Relaxed structures from a DFT study of H2O adsorbed on amorphous SiO2 with 2.1 OSiMe3 and 2.1 OH per nm²

They can include metastable forms and reference structures, such as a clean host or a free molecule. Learned potentials proposed many of the starting structures, and made any amorphous part.

A slab (C9H38O61Si32), relaxed in r2SCAN+rVV10 with the first 34 atoms held:
140
Lattice="12.0481 0 0 -0.1842 12.0409 0 0 0 31" pbc="T T F"
H 6.495 8.504 5
H 1.397 2.37 5.221
H 5.891 4.253 5.189
H 11.44 11.547 5.236
O 0.269 11.591 5.618
O 0.771 2.226 5.933
O 8.161 3.645 6.092
H 10.633 4.226 6.212
Si 6.606 3.958 6.436
Si 6.571 8.685 6.449
Si 0.771 0.764 6.654
O 7.192 10.182 6.744
H 2.94 4.14 6.884
Si 9.444 3.98 7.027
O 5.941 2.668 7.147
O 7.549 7.546 7.092
O 5.076 8.57 7.086
O 2.237 0.405 7.21
O 6.488 5.182 7.481
O 9.145 0.083 7.704
O 11.695 0.874 7.784
O 9.067 5.368 7.81
O 3.884 10.753 7.875
O 9.703 2.679 7.951
Si 7.654 6.183 7.968
Si 7.948 10.878 8
Si 3.326 0.06 8.346
Si 10.2 1.178 8.301
Si 4.285 9.267 8.312
O 8.806 9.659 8.647
O 2.967 8.441 8.835
O 6.863 11.426 9.101
O 5.329 9.28 9.562
O 2.308 11.819 9.685
Si 3.008 4.296 8.333
O 3.015 5.892 8.468
O 4.473 1.161 8.659
Si 5.363 2.513 8.665
O 4.375 3.739 8.99
O 1.791 3.61 9.16
O 7.311 6.457 9.521
Si 2.859 7.023 9.579
O 6.535 2.616 9.795
O 10.336 1.098 9.906
Si 9.198 9.467 10.211
O 1.424 6.804 10.3
O 10.679 10.017 10.457
O 11.727 3.261 10.58
O 4.144 7.027 10.585
Si 1.294 3.322 10.68
O 9.012 7.96 10.732
Si 7.098 11.474 10.703
O 9.033 3.158 10.811
Si 10.448 2.346 10.949
Si 4.975 8.4 10.914
Si 7.593 2.425 11.012
Si 7.668 7.073 10.967
Si 2.002 0.305 11.129
O 7.933 0.847 11.068
O 8.17 10.344 11.105
O 1.977 1.936 11.215
O 0.311 11.844 11.341
O 6.414 7.979 11.514
O 1.695 4.582 11.654
O 5.843 11.263 11.702
Si 1.168 6.125 11.755
O 3.943 9.254 11.827
Si 11.414 10.618 11.762
O 7.964 5.95 12.068
O 11.7 6.178 12.317
O 0.282 9.383 12.269
O 2.744 11.637 12.266
O 10.727 1.802 12.434
O 7.047 2.748 12.504
O 1.946 7.178 12.758
O 10.328 11.225 12.82
Si 3.345 10.283 12.926
Si 1.123 8.496 13.33
H 7.878 10.105 13.274
Si 5.944 11.232 13.351
Si 10.269 0.674 13.493
Si 8.377 5.953 13.651
H 3.874 7.18 13.729
O 8.721 1.016 13.842
Si 7.32 1.83 13.836
O 9.686 6.918 13.833
O 6.167 0.702 13.891
Si 11.248 6.546 13.863
O 2.269 9.501 13.87
O 7.148 10.3 13.872
O 4.554 10.639 13.926
H 5.168 4.602 13.967
H 4.124 3.18 14.091
O 8.883 4.483 14.085
H 6.306 6.779 14.297
O 4.649 7.347 14.282
O 0.036 7.886 14.352
H 4.602 8.279 14.526
O 7.192 6.488 14.587
C 4.617 3.969 14.666
H 8.303 3.993 14.691
O 11.142 0.736 14.833
O 11.67 5.344 14.82
H 3.842 4.59 15.123
O 7.152 2.739 15.159
H 10.486 9.665 15.274
H 9.004 10.504 15.74
H 0.441 2.629 15.785
H 1.893 3.618 15.94
H 1.195 10.947 15.853
Si 5.756 3.262 15.959
C 10.042 10.317 16.028
H 4.647 1.048 16.085
Si 10.996 11.898 16.254
C 0.917 3.408 16.385
Si 11.911 4.937 16.407
C 0.737 11.564 16.63
H 1.494 0.45 16.701
H 9.732 3.808 16.706
H 6.772 5.383 16.703
C 4.976 1.8 16.804
H 1.699 6.561 16.767
H 10.021 9.758 16.969
H 9.612 5.526 17.088
C 6.327 4.517 17.196
C 10.247 4.641 17.188
H 0.149 7.26 17.232
H 9.357 1.164 17.281
C 0.744 6.344 17.254
H 4.101 2.122 17.376
H 1.085 3.015 17.391
H 5.669 1.324 17.502
C 10.374 0.891 17.575
H 0.844 11.03 17.578
H 10.925 1.814 17.765
H 5.483 4.869 17.795
H 7.064 4.086 17.878
H 10.336 4.413 18.253
H 0.951 6.104 18.3
H 10.311 0.337 18.515

A slab (C9H38O61Si32), relaxed in r2SCAN+rVV10 with the first 34 atoms held:
140
Lattice="12.0481 0 0 -0.1842 12.0409 0 0 0 31" pbc="T T F"
H 6.495 8.504 5
H 1.397 2.37 5.221
H 5.891 4.253 5.189
H 11.44 11.547 5.236
O 0.269 11.591 5.618
O 0.771 2.226 5.933
O 8.161 3.645 6.092
H 10.633 4.226 6.212
Si 6.606 3.958 6.436
Si 6.571 8.685 6.449
Si 0.771 0.764 6.654
O 7.192 10.182 6.744
H 2.94 4.14 6.884
Si 9.444 3.98 7.027
O 5.941 2.668 7.147
O 7.549 7.546 7.092
O 5.076 8.57 7.086
O 2.237 0.405 7.21
O 6.488 5.182 7.481
O 9.145 0.083 7.704
O 11.695 0.874 7.784
O 9.067 5.368 7.81
O 3.884 10.753 7.875
O 9.703 2.679 7.951
Si 7.654 6.183 7.968
Si 7.948 10.878 8
Si 3.326 0.06 8.346
Si 10.2 1.178 8.301
Si 4.285 9.267 8.312
O 8.806 9.659 8.647
O 2.967 8.441 8.835
O 6.863 11.426 9.101
O 5.329 9.28 9.562
O 2.308 11.819 9.685
Si 3.013 4.299 8.331
O 3.022 5.895 8.463
O 4.472 1.162 8.661
Si 5.365 2.515 8.667
O 4.378 3.742 8.989
O 1.799 3.614 9.163
O 7.306 6.466 9.515
Si 2.857 7.022 9.575
O 6.532 2.627 9.799
O 10.348 1.097 9.903
Si 9.181 9.468 10.217
O 1.416 6.793 10.284
O 10.67 10.001 10.454
O 11.73 3.271 10.566
O 4.135 7.035 10.587
Si 1.295 3.321 10.678
O 9 7.963 10.749
Si 7.1 11.502 10.702
O 9.045 3.168 10.777
Si 10.453 2.354 10.934
Si 4.983 8.394 10.919
O 7.96 0.868 11.035
Si 7.605 2.444 11.004
Si 7.67 7.053 10.97
Si 1.998 0.302 11.127
O 8.154 10.353 11.11
O 1.972 1.934 11.219
O 0.304 11.843 11.316
O 6.414 7.95 11.527
O 1.681 4.581 11.661
Si 1.156 6.127 11.743
Si 11.431 10.604 11.741
O 5.845 11.356 11.717
O 4.005 9.257 11.877
O 7.982 5.892 12.021
O 0.32 9.383 12.239
O 11.683 6.179 12.307
O 2.725 11.615 12.26
O 10.753 1.792 12.413
O 7.085 2.774 12.502
O 1.925 7.171 12.745
O 10.355 11.194 12.819
Si 3.357 10.286 12.948
Si 1.138 8.495 13.316
H 7.889 10.268 13.333
Si 5.917 11.351 13.365
Si 10.286 0.654 13.455
Si 8.511 5.68 13.545
O 9.263 4.235 13.577
O 8.727 0.945 13.757
Si 11.238 6.563 13.85
O 6.194 0.8 13.94
Si 7.402 1.891 13.851
O 9.652 6.83 13.857
O 2.283 9.487 13.881
O 7.094 10.346 13.875
O 4.539 10.74 13.941
H 9.918 4.13 14.276
O 0.007 7.911 14.323
H 1.927 3.367 14.588
O 7.325 5.767 14.614
H 6.462 8.838 14.741
O 11.144 0.748 14.805
O 11.626 5.362 14.847
H 6.85 6.616 14.776
H 5.124 8.146 15.043
O 7.412 2.759 15.181
H 2.596 6.263 15.224
O 6.072 8.053 15.167
H 0.53 2.565 15.303
H 10.206 9.774 15.342
H 4.392 3.239 15.433
C 1.338 3.27 15.505
H 5.119 4.829 15.698
H 1.061 10.749 15.794
H 8.841 10.761 15.879
Si 0.672 4.92 16.027
C 4.951 3.849 16.147
C 9.869 10.47 16.114
C 2.029 6.19 16.155
Si 10.99 11.95 16.247
H 1.988 2.838 16.27
H 1.634 7.179 16.399
H 1.551 0.271 16.552
Si 6.564 3.036 16.577
C 0.702 11.444 16.556
H 5.616 0.755 16.765
H 2.731 5.904 16.942
H 4.327 3.975 17.035
H 7.901 5.027 17.116
H 9.845 9.922 17.06
H 9.613 1.524 17.255
C 6.251 1.386 17.392
H 10.876 4.201 17.508
H 0.801 10.951 17.527
H 7.182 0.845 17.575
C 10.567 1.083 17.556
C 11.757 4.835 17.616
H 11.278 1.897 17.716
C 7.622 4.119 17.654
H 11.412 5.829 17.911
H 8.534 3.605 17.968
H 5.749 1.512 18.355
H 0.313 4.436 18.435
H 10.416 0.578 18.513
H 7.084 4.412 18.559

A slab (C9H38O61Si32), relaxed in r2SCAN+rVV10 with the first 34 atoms held:
140
Lattice="12.0481 0 0 -0.1842 12.0409 0 0 0 31" pbc="T T F"
H 6.495 8.504 5
H 1.397 2.37 5.221
H 5.891 4.253 5.189
H 11.44 11.547 5.236
O 0.269 11.591 5.618
O 0.771 2.226 5.933
O 8.161 3.645 6.092
H 10.633 4.226 6.212
Si 6.606 3.958 6.436
Si 6.571 8.685 6.449
Si 0.771 0.764 6.654
O 7.192 10.182 6.744
H 2.94 4.14 6.884
Si 9.444 3.98 7.027
O 5.941 2.668 7.147
O 7.549 7.546 7.092
O 5.076 8.57 7.086
O 2.237 0.405 7.21
O 6.488 5.182 7.481
O 9.145 0.083 7.704
O 11.695 0.874 7.784
O 9.067 5.368 7.81
O 3.884 10.753 7.875
O 9.703 2.679 7.951
Si 7.654 6.183 7.968
Si 7.948 10.878 8
Si 3.326 0.06 8.346
Si 10.2 1.178 8.301
Si 4.285 9.267 8.312
O 8.806 9.659 8.647
O 2.967 8.441 8.835
O 6.863 11.426 9.101
O 5.329 9.28 9.562
O 2.308 11.819 9.685
Si 3.02 4.298 8.332
O 3.033 5.894 8.463
O 4.474 1.161 8.659
Si 5.367 2.511 8.666
O 4.387 3.742 8.992
O 1.808 3.607 9.16
O 7.318 6.437 9.53
Si 2.852 7.021 9.574
O 6.54 2.61 9.797
O 10.342 1.093 9.906
Si 9.203 9.473 10.209
O 1.403 6.783 10.265
O 10.681 10.028 10.461
O 11.739 3.261 10.561
O 4.128 7.032 10.593
Si 1.307 3.318 10.678
O 9.007 7.965 10.723
Si 7.104 11.476 10.701
O 9.047 3.164 10.787
Si 10.462 2.352 10.934
Si 4.957 8.409 10.917
Si 7.612 2.428 11.002
Si 7.659 7.086 10.965
Si 2.018 0.293 11.143
O 7.942 0.848 11.078
O 8.179 10.352 11.103
O 1.978 1.929 11.218
O 0.33 11.824 11.374
O 6.403 7.992 11.502
O 1.693 4.585 11.649
Si 1.153 6.129 11.735
O 5.852 11.265 11.699
O 3.94 9.277 11.818
Si 11.406 10.614 11.781
O 7.952 6.018 12.13
O 11.692 6.162 12.323
O 0.212 9.353 12.318
O 2.773 11.64 12.271
O 10.729 1.83 12.431
O 7.108 2.773 12.505
O 1.934 7.197 12.703
O 10.305 11.251 12.818
Si 3.36 10.274 12.953
Si 1.136 8.493 13.339
H 7.979 10.283 13.329
Si 5.951 11.217 13.345
Si 10.297 0.702 13.501
H 5.127 4.517 13.633
H 3.857 6.896 13.64
H 4.165 3.041 13.73
Si 8.302 6.286 13.71
Si 7.344 1.847 13.838
O 9.721 7.072 13.796
O 7.154 10.232 13.83
O 6.232 0.685 13.878
O 8.763 1.067 13.902
Si 11.246 6.564 13.863
O 2.236 9.542 13.862
O 4.568 10.665 13.935
H 7.116 8.156 14.217
C 4.547 3.885 14.311
H 5.231 7.076 14.325
O 4.318 7.395 14.322
O 7.15 7.204 14.401
O 0.103 7.835 14.389
O 8.528 4.922 14.499
H 7.886 4.232 14.734
H 3.693 4.474 14.655
O 11.206 0.748 14.816
O 11.515 5.322 14.823
O 7.068 2.794 15.118
H 10.553 9.679 15.216
H 0.475 2.648 15.721
Si 5.586 3.326 15.754
H 1.879 3.707 15.845
H 9.09 10.515 15.76
H 1.3 10.959 15.782
H 4.56 1.087 15.999
C 10.139 10.316 16
Si 11.1 11.896 16.228
C 0.929 3.443 16.315
H 6.438 5.581 16.346
Si 11.86 4.927 16.398
H 1.595 0.464 16.627
C 0.848 11.571 16.566
C 4.798 1.916 16.669
H 1.612 6.609 16.689
H 9.715 3.752 16.761
C 6.011 4.732 16.884
H 10.152 9.737 16.928
H 3.867 2.247 17.137
H 9.604 5.439 17.244
C 0.687 6.355 17.212
H 0.064 7.252 17.232
H 9.471 1.128 17.322
H 1.148 3.047 17.31
C 10.253 4.56 17.259
H 5.111 5.088 17.392
H 5.451 1.54 17.459
H 0.977 11.04 17.512
C 10.5 0.862 17.581
H 6.728 4.419 17.647
H 11.045 1.787 17.77
H 0.944 6.104 18.245
H 10.413 4.276 18.302
H 10.471 0.293 18.514

A slab (C9H38O61Si32), relaxed in r2SCAN+rVV10 with the first 34 atoms held:
140
Lattice="12.0481 0 0 -0.1842 12.0409 0 0 0 31" pbc="T T F"
H 6.495 8.504 5
H 1.397 2.37 5.221
H 5.891 4.253 5.189
H 11.44 11.547 5.236
O 0.269 11.591 5.618
O 0.771 2.226 5.933
O 8.161 3.645 6.092
H 10.633 4.226 6.212
Si 6.606 3.958 6.436
Si 6.571 8.685 6.449
Si 0.771 0.764 6.654
O 7.192 10.182 6.744
H 2.94 4.14 6.884
Si 9.444 3.98 7.027
O 5.941 2.668 7.147
O 7.549 7.546 7.092
O 5.076 8.57 7.086
O 2.237 0.405 7.21
O 6.488 5.182 7.481
O 9.145 0.083 7.704
O 11.695 0.874 7.784
O 9.067 5.368 7.81
O 3.884 10.753 7.875
O 9.703 2.679 7.951
Si 7.654 6.183 7.968
Si 7.948 10.878 8
Si 3.326 0.06 8.346
Si 10.2 1.178 8.301
Si 4.285 9.267 8.312
O 8.806 9.659 8.647
O 2.967 8.441 8.835
O 6.863 11.426 9.101
O 5.329 9.28 9.562
O 2.308 11.819 9.685
Si 3.019 4.298 8.332
O 3.032 5.894 8.463
O 4.474 1.161 8.659
Si 5.367 2.511 8.666
O 4.387 3.742 8.992
O 1.807 3.605 9.159
O 7.318 6.438 9.53
Si 2.851 7.021 9.575
O 6.54 2.61 9.797
O 10.342 1.094 9.906
Si 9.204 9.473 10.209
O 1.401 6.783 10.264
O 10.681 10.028 10.462
O 11.738 3.262 10.56
O 4.127 7.032 10.594
Si 1.306 3.318 10.677
O 9.007 7.965 10.722
Si 7.104 11.476 10.701
O 9.047 3.165 10.787
Si 10.462 2.353 10.934
Si 4.956 8.41 10.918
Si 7.612 2.428 11.002
Si 7.658 7.087 10.965
Si 2.019 0.293 11.143
O 7.943 0.848 11.077
O 8.18 10.353 11.103
O 1.976 1.929 11.218
O 0.331 11.821 11.376
O 6.403 7.993 11.502
O 1.694 4.585 11.648
Si 1.153 6.128 11.734
O 5.853 11.265 11.7
O 3.936 9.282 11.812
Si 11.406 10.613 11.783
O 7.951 6.019 12.13
O 11.693 6.159 12.326
O 0.207 9.35 12.322
O 2.774 11.643 12.272
O 10.73 1.831 12.431
O 7.107 2.772 12.505
O 1.935 7.196 12.701
O 10.305 11.252 12.819
Si 3.36 10.275 12.951
Si 1.137 8.491 13.34
H 7.981 10.284 13.333
Si 5.952 11.216 13.346
Si 10.299 0.704 13.501
H 5.151 4.545 13.639
H 3.862 6.895 13.627
H 4.176 3.076 13.72
Si 8.304 6.288 13.709
Si 7.345 1.846 13.838
O 9.723 7.075 13.794
O 7.154 10.23 13.831
O 6.233 0.684 13.88
O 8.764 1.067 13.902
Si 11.247 6.562 13.865
O 2.235 9.542 13.86
O 4.568 10.664 13.934
H 7.118 8.158 14.218
C 4.562 3.912 14.31
H 5.239 7.083 14.306
O 4.332 7.419 14.283
O 7.153 7.207 14.403
O 0.107 7.83 14.392
O 8.529 4.924 14.498
H 7.889 4.232 14.731
H 3.711 4.504 14.655
O 11.209 0.753 14.815
O 11.508 5.321 14.827
O 7.07 2.794 15.118
H 10.57 9.678 15.213
H 0.503 2.66 15.722
Si 5.59 3.332 15.753
H 9.109 10.511 15.765
H 1.318 10.965 15.762
H 1.885 3.747 15.861
H 4.541 1.102 15.975
C 10.16 10.314 15.999
Si 11.117 11.896 16.224
C 0.937 3.461 16.324
Si 11.838 4.922 16.404
H 6.459 5.574 16.367
C 0.869 11.579 16.547
H 1.613 0.475 16.599
C 4.784 1.923 16.652
H 9.708 3.709 16.734
H 1.554 6.635 16.732
C 6.024 4.725 16.897
H 10.179 9.735 16.927
H 3.854 2.259 17.118
C 10.229 4.521 17.245
H 9.568 5.39 17.233
C 0.626 6.362 17.239
H 9.494 1.116 17.342
H 1.159 3.065 17.318
H -0.014 7.247 17.25
H 5.43 1.533 17.442
H 5.126 5.084 17.406
H 1.009 11.053 17.494
C 10.526 0.853 17.588
H 6.737 4.398 17.658
H 11.07 1.78 17.775
H 10.385 4.227 18.286
H 0.87 6.112 18.275
H 10.51 0.279 18.518

A slab (C9H36O60Si32), relaxed in r2SCAN+rVV10 with the first 34 atoms held:
137
Lattice="12.0481 0 0 -0.1842 12.0409 0 0 0 31" pbc="T T F"
H 6.495 8.504 5
H 1.397 2.37 5.221
H 5.891 4.253 5.189
H 11.44 11.547 5.236
O 0.269 11.591 5.618
O 0.771 2.226 5.933
O 8.161 3.645 6.092
H 10.633 4.226 6.212
Si 6.606 3.958 6.436
Si 6.571 8.685 6.449
Si 0.771 0.764 6.654
O 7.192 10.182 6.744
H 2.94 4.14 6.884
Si 9.444 3.98 7.027
O 5.941 2.668 7.147
O 7.549 7.546 7.092
O 5.076 8.57 7.086
O 2.237 0.405 7.21
O 6.488 5.182 7.481
O 9.145 0.083 7.704
O 11.695 0.874 7.784
O 9.067 5.368 7.81
O 3.884 10.753 7.875
O 9.703 2.679 7.951
Si 7.654 6.183 7.968
Si 7.948 10.878 8
Si 3.326 0.06 8.346
Si 10.2 1.178 8.301
Si 4.285 9.267 8.312
O 8.806 9.659 8.647
O 2.967 8.441 8.835
O 6.863 11.426 9.101
O 5.329 9.28 9.562
O 2.308 11.819 9.685
Si 3.015 4.298 8.332
O 3.025 5.895 8.465
O 4.472 1.162 8.66
Si 5.366 2.513 8.667
O 4.381 3.742 8.99
O 1.801 3.615 9.164
O 7.302 6.465 9.514
Si 2.858 7.023 9.576
O 6.535 2.621 9.799
O 10.348 1.098 9.903
Si 9.185 9.47 10.214
O 1.417 6.792 10.286
O 10.674 10.003 10.452
O 11.73 3.274 10.565
O 4.135 7.037 10.589
Si 1.296 3.322 10.678
O 9.001 7.962 10.743
Si 7.097 11.495 10.705
O 9.044 3.166 10.787
Si 10.456 2.354 10.935
Si 4.976 8.401 10.922
O 7.957 0.861 11.048
Si 7.604 2.437 11.01
Si 7.664 7.064 10.96
Si 2.001 0.3 11.129
O 8.157 10.35 11.105
O 1.97 1.933 11.218
O 0.307 11.84 11.322
O 6.409 7.952 11.529
O 1.685 4.581 11.663
Si 1.164 6.128 11.747
Si 11.424 10.608 11.745
O 5.846 11.333 11.719
O 3.994 9.259 11.876
O 7.973 5.903 12.018
O 11.691 6.17 12.32
O 0.293 9.379 12.258
O 2.73 11.619 12.261
O 10.759 1.802 12.416
O 7.08 2.777 12.504
O 1.927 7.179 12.746
O 10.338 11.208 12.808
Si 3.364 10.292 12.957
Si 1.141 8.502 13.321
H 7.9 10.245 13.316
Si 5.938 11.315 13.374
Si 10.289 0.664 13.46
Si 8.511 5.729 13.537
O 9.196 4.266 13.659
O 8.745 0.992 13.794
O 9.66 6.862 13.837
O 6.207 0.777 13.929
Si 7.387 1.89 13.855
Si 11.245 6.572 13.854
O 2.273 9.505 13.88
O 7.119 10.33 13.874
O 4.543 10.741 13.946
H 9.909 4.192 14.305
O 0.024 7.904 14.339
O 7.299 5.91 14.599
H 6.853 6.761 14.607
H 1.887 3.391 14.678
O 11.168 0.733 14.799
O 11.58 5.362 14.86
O 7.34 2.773 15.179
H 0.48 2.568 15.346
H 4.311 3.232 15.348
H 10.285 9.739 15.346
H 2.516 6.303 15.383
C 1.274 3.281 15.577
H 5.047 4.818 15.6
H 8.881 10.699 15.824
H 1.096 10.78 15.853
C 4.856 3.85 16.065
Si 0.577 4.92 16.087
C 9.907 10.438 16.096
Si 10.992 11.943 16.244
C 1.909 6.203 16.287
H 1.907 2.849 16.356
Si 6.448 3.026 16.55
H 1.492 7.183 16.528
H 1.539 0.312 16.606
C 0.706 11.474 16.602
H 5.494 0.747 16.7
H 4.207 4.004 16.931
H 9.869 9.905 17.05
H 7.775 5.013 17.137
H 2.581 5.916 17.099
H 9.551 1.482 17.206
C 6.107 1.376 17.349
C 10.509 1.068 17.533
H 10.711 4.182 17.471
H 7.034 0.836 17.56
C 11.586 4.817 17.627
H 0.791 10.99 17.578
H 11.193 1.902 17.704
C 7.472 4.106 17.664
H 11.227 5.807 17.916
H 8.371 3.588 18.004
H 5.575 1.5 18.296
H 10.35 0.565 18.489
H 0.103 4.408 18.468
H 6.907 4.402 18.552
